Relaxed structures: Mn6FeInO2

Biaxial strain was applied to Mn6FeInO2 in the (001) plane. Positive strain is tensile. The atoms and the rest of the lattice relaxed, so that the only stress is the imposed one.

Mn6FeInO2 (Fm-3m), -1.2% biaxial strain in the (001) plane, spin-polarized, relaxed in r2SCAN (VASP):
{"group": "I4/mmm", "cell": {"a": 5.727, "c": 8.282}, "sites": [["Fe", "2a", 0, 0, 0], ["In", "2b", 0, 0, 0.5], ["Mn", "4c", 0, 0.5, 0], ["Mn", "8f", 0.25, 0.25, 0.25], ["O", "4d", 0, 0.5, 0.25]]}

Mn6FeInO2 (Fm-3m), -1.2% biaxial strain in the (001) plane, spin-polarized, relaxed in PBEsol (VASP):
{"group": "I4/mmm", "cell": {"a": 5.47, "c": 7.927}, "sites": [["Fe", "2a", 0, 0, 0], ["In", "2b", 0, 0, 0.5], ["Mn", "4c", 0, 0.5, 0], ["Mn", "8f", 0.25, 0.25, 0.25], ["O", "4d", 0, 0.5, 0.25]]}

Mn6FeInO2 (Fm-3m), -2.4% biaxial strain in the (001) plane, spin-polarized, relaxed in r2SCAN (VASP):
{"group": "I4/mmm", "cell": {"a": 5.658, "c": 8.365}, "sites": [["Fe", "2a", 0, 0, 0], ["In", "2b", 0, 0, 0.5], ["Mn", "4c", 0, 0.5, 0], ["Mn", "8f", 0.25, 0.25, 0.25], ["O", "4d", 0, 0.5, 0.25]]}

Mn6FeInO2 (Fm-3m), -2.4% biaxial strain in the (001) plane, spin-polarized, relaxed in PBEsol (VASP):
{"group": "I4/mmm", "cell": {"a": 5.404, "c": 8.015}, "sites": [["Fe", "2a", 0, 0, 0], ["In", "2b", 0, 0, 0.5], ["Mn", "4c", 0, 0.5, 0], ["Mn", "8f", 0.25, 0.25, 0.25], ["O", "4d", 0, 0.5, 0.25]]}

Mn6FeInO2 (Fm-3m), -3.6% biaxial strain in the (001) plane, spin-polarized, relaxed in r2SCAN (VASP):
{"group": "I4/mmm", "cell": {"a": 5.588, "c": 8.462}, "sites": [["Fe", "2a", 0, 0, 0], ["In", "2b", 0, 0, 0.5], ["Mn", "4c", 0, 0.5, 0], ["Mn", "8f", 0.25, 0.25, 0.25], ["O", "4d", 0, 0.5, 0.25]]}

Mn6FeInO2 (Fm-3m), -3.6% biaxial strain in the (001) plane, spin-polarized, relaxed in PBEsol (VASP):
{"group": "I4/mmm", "cell": {"a": 5.337, "c": 8.104}, "sites": [["Fe", "2a", 0, 0, 0], ["In", "2b", 0, 0, 0.5], ["Mn", "4c", 0, 0.5, 0], ["Mn", "8f", 0.25, 0.25, 0.25], ["O", "4d", 0, 0.5, 0.25]]}

Mn6FeInO2 (Fm-3m), -3.6% biaxial strain in the (001) plane, other dimensions held, spin-polarized, relaxed in r2SCAN (VASP):
{"group": "I4/mmm", "cell": {"a": 5.588, "c": 8.198}, "sites": [["Fe", "2a", 0, 0, 0], ["In", "2b", 0, 0, 0.5], ["Mn", "4c", 0, 0.5, 0], ["Mn", "8f", 0.25, 0.25, 0.25], ["O", "4d", 0, 0.5, 0.25]]}

Mn6FeInO2 (Fm-3m), -3.6% biaxial strain in the (001) plane, other dimensions held, spin-polarized, relaxed in PBEsol (VASP):
{"group": "I4/mmm", "cell": {"a": 5.337, "c": 7.83}, "sites": [["Fe", "2a", 0, 0, 0], ["In", "2b", 0, 0, 0.5], ["Mn", "4c", 0, 0.5, 0], ["Mn", "8f", 0.25, 0.25, 0.25], ["O", "4d", 0, 0.5, 0.25]]}
